Relaxed structures: Ba2OsInO6

One point defect at a time was put into Ba2OsInO6: O vacancy; In vacancy; Ba-on-In antisite. The perfect cell has 40 atoms. Its lattice was held, and the atoms relaxed.

Ba2OsInO6 (Fm-3m), spin-polarized, not the ground state, relaxed in r2SCAN:
{"group": "Fm-3m", "cell": {"a": 8.237}, "sites": [["Ba", "8c", 0.25, 0.25, 0.25], ["In", "4a", 0, 0, 0], ["O", "24e", 0, 0, 0.2608], ["Os", "4b", 0, 0, 0.5]]}

Ba2OsInO6 (Fm-3m), spin-polarized, not the ground state, relaxed in PBEsol:
{"group": "Fm-3m", "cell": {"a": 8.196}, "sites": [["Ba", "8c", 0.25, 0.25, 0.25], ["In", "4a", 0, 0, 0], ["O", "24e", 0, 0, 0.2607], ["Os", "4b", 0, 0, 0.5]]}

A neutral O vacancy in Ba2OsInO6 (Fm-3m), 40-atom cell, spin-polarized, not the ground state, relaxed in r2SCAN:
{"group": "P4mm", "cell": {"a": 8.237, "c": 8.237}, "sites": [["Ba", "4d", 0.2414, 0.2414, 0.2518], ["Ba", "4d", 0.2563, 0.2563, 0.7556], ["In", "1a", 0, 0, 0.9966], ["In", "1b", 0.5, 0.5, 0.0718], ["In", "2c", 0, 0.5, 0.4999], ["O", "1a", 0, 0, 0.2608], ["O", "1a", 0, 0, 0.7394], ["O", "1b", 0.5, 0.5, 0.7237], ["O", "2c", 0, 0.5, 0.2388], ["O", "2c", 0, 0.5, 0.7591], ["O", "4e", 0, 0.2391, 0.5002], ["O", "4e", 0, 0.2603, 0.0001], ["O", "4f", 0.2391, 0.5, 0.9973], ["O", "4f", 0.2617, 0.5, 0.4837], ["Os", "1a", 0, 0, 0.5041], ["Os", "1b", 0.5, 0.5, 0.4905], ["Os", "2c", 0, 0.5, 0.001]]}

A neutral O vacancy in Ba2OsInO6 (Fm-3m), 40-atom cell, spin-polarized, not the ground state, relaxed in PBEsol:
{"group": "P4mm", "cell": {"a": 8.196, "c": 8.196}, "sites": [["Ba", "4d", 0.2406, 0.2406, 0.2525], ["Ba", "4d", 0.257, 0.257, 0.7572], ["In", "1a", 0, 0, 0.9967], ["In", "1b", 0.5, 0.5, 0.08], ["In", "2c", 0, 0.5, 0.5004], ["O", "1a", 0, 0, 0.261], ["O", "1a", 0, 0, 0.7397], ["O", "1b", 0.5, 0.5, 0.7214], ["O", "2c", 0, 0.5, 0.239], ["O", "2c", 0, 0.5, 0.7593], ["O", "4e", 0, 0.2392, 0.4998], ["O", "4e", 0, 0.2602, 0.0004], ["O", "4f", 0.2398, 0.5, 0.9961], ["O", "4f", 0.2617, 0.5, 0.4808], ["Os", "1a", 0, 0, 0.5043], ["Os", "1b", 0.5, 0.5, 0.4886], ["Os", "2c", 0, 0.5, 0.0014]]}

A neutral In vacancy in Ba2OsInO6 (Fm-3m), 40-atom cell, spin-polarized, not the ground state, relaxed in r2SCAN:
{"group": "Pm-3m", "cell": {"a": 8.237}, "sites": [["Ba", "8g", 0.2438, 0.2438, 0.2438], ["In", "3c", 0, 0.5, 0.5], ["O", "6e", 0, 0, 0.275], ["O", "6f", 0.26, 0.5, 0.5], ["O", "12h", 0, 0.2384, 0.5], ["Os", "1b", 0.5, 0.5, 0.5], ["Os", "3d", 0, 0, 0.5]]}

A neutral In vacancy in Ba2OsInO6 (Fm-3m), 40-atom cell, spin-polarized, not the ground state, relaxed in PBEsol (doubtful):
{"group": "Pm-3m", "cell": {"a": 8.196}, "sites": [["Ba", "8g", 0.2424, 0.2424, 0.2424], ["In", "3c", 0, 0.5, 0.5], ["O", "6e", 0, 0, 0.2733], ["O", "6f", 0.2616, 0.5, 0.5], ["O", "12h", 0, 0.239, 0.5], ["Os", "1b", 0.5, 0.5, 0.5], ["Os", "3d", 0, 0, 0.5]]}

A neutral Ba-on-In antisite in Ba2OsInO6 (Fm-3m), 40-atom cell, spin-polarized, not the ground state, relaxed in r2SCAN:
{"group": "C2/m", "cell": {"a": 11.648, "b": 11.648, "c": 8.237, "beta": 90.0}, "sites": [["Ba", "2a", 0, 0, 0], ["Ba", "4i", 0.2402, 0.5, 0.251], ["Ba", "4i", 0.2426, 0.5, 0.7461], ["Ba", "8j", 0.0004, 0.2533, 0.253], ["In", "2b", 0, 0.5, 0], ["In", "4f", 0.25, 0.25, 0.5], ["O", "4i", 0.0052, 0.5, 0.7385], ["O", "4i", 0.0401, 0, 0.7168], ["O", "8j", 0.1188, 0.1198, 0.4644], ["O", "8j", 0.119, 0.3804, 0.4935], ["O", "8j", 0.1292, 0.3695, 0.0059], ["O", "8j", 0.1414, 0.1392, 0.0539], ["O", "8j", 0.2262, 0.2313, 0.7605], ["Os", "2c", 0, 0, 0.5], ["Os", "2d", 0, 0.5, 0.5], ["Os", "4e", 0.25, 0.25, 0]]}

A neutral Ba-on-In antisite in Ba2OsInO6 (Fm-3m), 40-atom cell, spin-polarized, not the ground state, relaxed in PBEsol:
{"group": "C2/m", "cell": {"a": 11.59, "b": 11.59, "c": 8.196, "beta": 90.0}, "sites": [["Ba", "2a", 0, 0, 0], ["Ba", "4i", 0.2386, 0.5, 0.2514], ["Ba", "4i", 0.2421, 0.5, 0.7446], ["Ba", "8j", 0.0007, 0.2536, 0.254], ["In", "2b", 0, 0.5, 0], ["In", "4f", 0.25, 0.25, 0.5], ["O", "4i", 0.0067, 0.5, 0.7388], ["O", "4i", 0.044, 0, 0.7177], ["O", "8j", 0.1186, 0.12, 0.4598], ["O", "8j", 0.119, 0.3803, 0.4919], ["O", "8j", 0.1292, 0.3691, 0.0077], ["O", "8j", 0.1418, 0.139, 0.0605], ["O", "8j", 0.2226, 0.2286, 0.7616], ["Os", "2c", 0, 0, 0.5], ["Os", "2d", 0, 0.5, 0.5], ["Os", "4e", 0.25, 0.25, 0]]}
